Relaxed surfaces of Na3GaO3 (P21/c)

Miller indices refer to the conventional cell with roughly a = 5.8 Å, b = 10.1 Å, c = 6.4 Å, beta = 97.9°. A slab's termination, or an adsorbate's site, needn't be the most stable one. Unless it was free, the lattice is the bulk crystal's, which may come from another functional.

A (11-1) slab (12 Ga, 36 Na and 36 O atoms), relaxed in r2SCAN:
84
Lattice="8.0502 0 0 -3.6887 10.8368 0 0 0 26.0065" pbc="T T F"
O 3.798 4.828 7.518
Na 2.49 7.034 7.531
Na -1.743 7.663 7.524
Na 0.06 4.453 7.729
Na 3.532 2.101 7.847
O -1.889 10.706 7.804
Na 0.183 1.649 7.858
O 6.328 2.913 7.868
O 0.665 8.68 8.13
Na 2.224 10.42 8.098
O 4.083 8.336 8.255
Ga 5.409 4.392 8.386
O 1.6 3.173 8.85
O -1.476 5.759 8.78
Ga -0.415 10.002 8.77
Ga -3.09 9.751 8.93
Ga 2.797 4.536 9.078
O 4.162 0.597 9.468
O 7.527 0.151 9.64
O 1.935 6.038 9.643
Na 6.047 1.906 9.939
Na 4.736 6.838 9.858
Na -0.136 7.199 9.907
Na 2.336 8.366 9.885
O -1.619 9.114 9.986
Na 1.571 1.259 10.091
O 4.397 4.123 10.059
Na 0.196 4.522 10.481
Na 3.698 2.648 11.645
Na 0.208 10.652 11.633
O -0.541 2.784 11.699
Na 5.733 5.159 11.715
Na 7.105 0.145 11.939
Na 2.394 5.704 11.858
O 1.697 8.815 11.993
O 4.348 7.09 12.141
Na -2.257 9.087 12.134
O -0.277 6.263 12.166
O 1.905 0.912 12.279
Ga 0.999 2.405 12.786
O 5.215 1.261 12.925
Ga 0.493 7.696 12.964
Ga 3.196 8.179 13.043
O 2.162 3.778 13.082
Ga 6.378 2.633 13.22
O 5.473 4.126 13.727
O 3.966 9.612 13.84
Na -2.105 6.788 13.872
O -0.66 8.785 13.866
O 1.992 7.06 14.013
Na 0.272 4.893 14.068
Na 1.294 10.171 14.149
O -0.132 2.255 14.308
Na -2.044 10.716 14.291
Na 3.679 2.391 14.361
Na 3.48 5.223 14.373
Na 7.181 0.516 15.526
O 2.98 0.916 15.948
Na 5.806 3.779 15.915
O 5.308 6.761 16.021
Na 1.33 3.132 16.067
Na 1.353 7.51 16.121
Na 3.824 8.676 16.099
Na -1.048 9.037 16.149
O -0.149 4.887 16.367
O 1.754 9.837 16.364
O 3.216 4.441 16.538
Ga 4.581 0.502 16.929
Ga -1.272 6.124 17.076
O 5.777 1.865 17.157
Ga 4.104 5.874 17.237
O -2.885 10.116 17.227
Ga 1.968 0.646 17.62
O -0.394 7.539 17.752
Na 1.465 5.455 17.908
O 3.023 7.195 17.877
O 1.049 2.125 18.139
Na -0.856 3.389 18.149
Na 3.845 2.937 18.159
O 5.578 5.169 18.202
Na 7.317 0.585 18.277
O 3.58 0.21 18.489
Na -2.618 8.212 18.483
Na 1.198 8.841 18.476

A (110) slab (12 Ga, 36 Na and 36 O atoms), relaxed in r2SCAN with the first 28 atoms held:
84
Lattice="6.3221 0 0 0.7683 11.4216 0 0 0 28.7078" pbc="T T F"
O 1.548 5.51 12.422
O 5.876 0.68 12.559
O 3.149 11.116 12.597
Ga 1.38 1.209 12.722
Na 3.858 8.9 12.723
Na 3.106 3.65 12.785
Na 6.267 3.851 12.904
Na 6.217 7.238 13.003
O 4.375 5.948 13.306
Na 0.697 9.838 13.279
Ga 2.549 6.345 13.691
Na 4.034 1.033 13.835
O 2.098 8.078 13.97
O 1.831 2.285 14.11
O 5.259 9.137 14.598
O 4.992 3.343 14.738
Na 3.056 10.389 14.872
Ga 4.541 5.077 15.017
Na 6.393 1.584 15.429
O 2.715 5.473 15.402
Na 0.873 4.184 15.705
Na 0.823 7.57 15.804
Na 3.984 7.771 15.923
Na 3.232 2.522 15.985
Ga 5.71 10.213 15.985
O 3.941 0.305 16.111
O 1.214 10.741 16.149
O 5.542 5.912 16.286
Na 0.781 9.237 7.41
O 6.477 4.018 7.477
O 2.413 7.649 7.572
O 2.63 1.985 7.657
Ga 1.816 3.544 7.773
Na 0.918 6.134 7.907
Na 3.599 0.02 8.048
Na 4.11 6.163 7.964
Na 4.669 3.031 8.105
Na 0.687 0.94 8.322
O 5.104 9.126 8.375
Ga 3.232 8.877 8.58
O 2.362 10.458 8.58
O 2.746 4.624 8.896
O 5.053 0.995 9.531
O 5.858 6.443 9.666
Na 3.096 2.406 10.011
Ga 5.366 8.156 9.997
Na 0.652 4.54 10.362
O 3.511 8.311 10.428
Na 1.78 10.312 10.742
Na 4.079 5.466 10.847
Na 1.591 7.198 10.776
Ga 5.703 1.833 11.004
O 1.216 2.268 11.13
Na 4.98 10.829 11.063
O 4.774 3.361 11.254
O 6.322 8.932 11.333
O 0.768 2.489 17.375
O 2.317 8.06 17.454
Na 2.111 0.593 17.645
O 5.874 9.154 17.578
Ga 1.388 9.588 17.704
Na 5.5 4.223 17.932
Na 3.011 5.955 17.861
Na 5.31 1.11 17.966
O 3.579 3.111 18.28
Na 6.438 6.882 18.346
Ga 1.724 3.266 18.711
Na 3.995 9.016 18.697
O 1.233 4.978 19.042
O 2.037 10.427 19.177
O 4.345 6.798 19.812
O 4.729 0.964 20.127
Ga 3.859 2.544 20.127
O 1.986 2.296 20.332
Na 6.403 10.482 20.386
Na 2.422 8.391 20.603
Na 2.981 5.259 20.744
Na 3.491 11.402 20.66
Na 6.172 5.288 20.8
Ga 5.274 7.878 20.935
O 4.677 3.773 21.136
O 4.46 9.437 21.051
O 0.614 7.403 21.231
Na 6.309 2.185 21.298

A (10-1) slab (12 Ga, 36 Na and 36 O atoms), relaxed in r2SCAN:
84
Lattice="8.0502 0 0 0 9.8229 0 0 0 28.8747" pbc="T T F"
O 4.042 4.586 7.496
Na 0.526 5.108 7.529
Ga 5.593 4.592 8.536
O 6.741 6.018 8.486
Na 4.254 7.35 8.466
Na 3.667 2.458 8.687
Na 0.242 7.861 8.749
Na 0.232 2.087 8.805
O 6.186 2.871 8.776
O 2.02 6.574 8.774
Ga 2.919 5 8.921
O 1.632 3.73 9.188
O 1.6 0.294 9.615
Na 5.812 0.802 9.894
O 4.424 5.088 10.098
Na 0.244 5.475 10.184
O 4.437 8.702 10.361
Ga 3.187 0.169 10.7
Na 5.836 6.806 10.796
O 3.94 1.808 10.922
Na 2.398 7.254 10.914
Na 5.934 3.15 11.049
O 7.851 7.965 10.992
Ga 0.547 9.61 11.12
Na 1.464 2.516 11.159
O 7.433 1.133 11.482
Na 3.598 4.368 12.055
O 7.549 4.532 12.052
O 2.13 9.455 12.213
Na 5.99 9.092 12.316
O 2.163 6.042 12.924
Na 3.859 1.872 13.231
Ga 0.998 4.673 13.234
O 5.634 6.79 13.231
Na 0.198 7.451 13.194
O 1.811 3.053 13.341
Na 3.546 7.863 13.278
Na 7.167 2.351 13.414
Ga 6.369 5.142 13.41
O 5.184 3.786 13.702
O 5.371 0.337 14.247
Na 1.433 0.609 14.181
O 7.876 5.248 14.628
Na 3.764 5.52 14.694
O 0.012 8.698 15.173
Ga 6.878 0.23 15.464
Na 6.08 7.262 15.46
O 3.385 7.965 15.534
O 7.613 1.878 15.644
Na 1.651 2.951 15.596
Na 1.338 6.783 15.644
Ga 4.199 9.584 15.641
Na 4.998 2.54 15.681
O 3.033 1.131 15.95
Na 7.256 4.181 16.558
O 3.066 4.544 16.662
Na 1.599 9.279 16.819
O 5.698 9.443 16.823
O 5.814 6.044 17.393
Na 3.733 7.427 17.715
Ga 4.65 4.699 17.755
Na 7.313 8.062 17.826
O 5.396 3.053 17.883
Na 2.798 2.342 17.96
O 1.257 6.719 17.952
Na 7.411 1.894 18.079
Ga 2.01 5.081 18.175
O 0.76 3.79 18.514
Na 4.953 0.563 18.691
O 0.772 0.176 18.777
Na 7.435 5.714 18.98
O 3.596 5.205 19.26
O 3.565 8.641 19.686
Ga 2.278 0.088 19.954
O 3.177 1.662 20.101
Na 4.955 2.949 20.126
Na 4.965 6.998 20.07
O 7.061 7.782 20.099
Na 1.53 7.369 20.187
Ga 7.654 9.503 20.339
O 6.506 1.106 20.389
Na 0.942 2.438 20.409
Na 4.671 0.196 21.346
O 1.154 9.497 21.379
